Relaxed structures: P4/mmm TiAl(101) on Fm-3m Au(111)

2 cells of TiAl(101) on 4 of Au(111), with [1-1-1] along [10-1]; the film is strained by +3.6% and +2.0% in the plane and −1.0% along its normal. The learned potential PET-MAD placed the film on the substrate, for up to three pairs of terminations. DFT then relaxed up to 6 Å on each side of the interface, with the rest of the substrate held and the rest of the film rigid, and the same atoms of each slab alone.

The interface (10 Al, 20 Au and 10 Ti atoms), relaxed in r2SCAN+rVV10:
40
Lattice="5.8147 0 0 -2.9074 5.0357 0 0 0 34.56" pbc="T T F"
Au 0.001 1.676 6.853
Au 2.909 1.676 6.853
Au -1.452 4.194 6.853
Au 1.455 4.194 6.853
Au 1.454 2.514 9.281
Au 4.361 2.514 9.281
Au 0 5.032 9.281
Au 2.908 5.032 9.281
Au 1.454 0.839 11.652
Au 4.361 0.839 11.652
Au 0 3.357 11.652
Au 2.907 3.357 11.652
Au 0.012 1.675 14.007
Au 2.916 1.672 14.018
Au -1.441 4.193 14.007
Au 1.462 4.19 14.018
Au 1.469 2.509 16.441
Au 4.361 2.503 16.414
Au 0.016 5.027 16.442
Au 2.907 5.021 16.413
Al 1.444 0.822 18.544
Al -0.009 3.339 18.544
Ti 4.368 0.83 18.636
Ti 2.914 3.348 18.635
Ti -0.018 1.655 20.829
Al 2.881 1.653 20.842
Ti -1.472 4.173 20.829
Al 1.427 4.171 20.842
Ti 1.357 2.457 23.123
Al 4.263 2.459 23.126
Ti -0.097 4.975 23.123
Al 2.809 4.977 23.126
Al 1.316 0.758 25.405
Ti 4.227 0.759 25.387
Al -0.138 3.276 25.405
Ti 2.773 3.277 25.387
Ti -0.184 1.57 27.617
Ti -1.638 4.088 27.617
Al 2.707 1.56 27.733
Al 1.253 4.078 27.733

The strained slab of P4/mmm TiAl(101) alone (10 Al and 10 Ti atoms), relaxed in r2SCAN+rVV10:
20
Lattice="5.8147 0 0 -2.9074 5.0357 0 0 0 22.4" pbc="T T F"
Al 1.52 0.871 6.597
Al 0.066 3.388 6.596
Ti 4.406 0.86 6.704
Ti 2.953 3.376 6.704
Ti -0.021 1.663 8.914
Al 2.884 1.661 8.909
Ti -1.474 4.18 8.914
Al 1.431 4.179 8.908
Ti 1.373 2.471 11.197
Al 4.279 2.473 11.199
Ti -0.081 4.989 11.197
Al 2.825 4.991 11.199
Al 1.332 0.772 13.478
Ti 4.243 0.773 13.46
Al -0.122 3.29 13.478
Ti 2.789 3.291 13.46
Ti -0.168 1.583 15.69
Ti -1.622 4.101 15.69
Al 2.723 1.574 15.806
Al 1.269 4.091 15.806
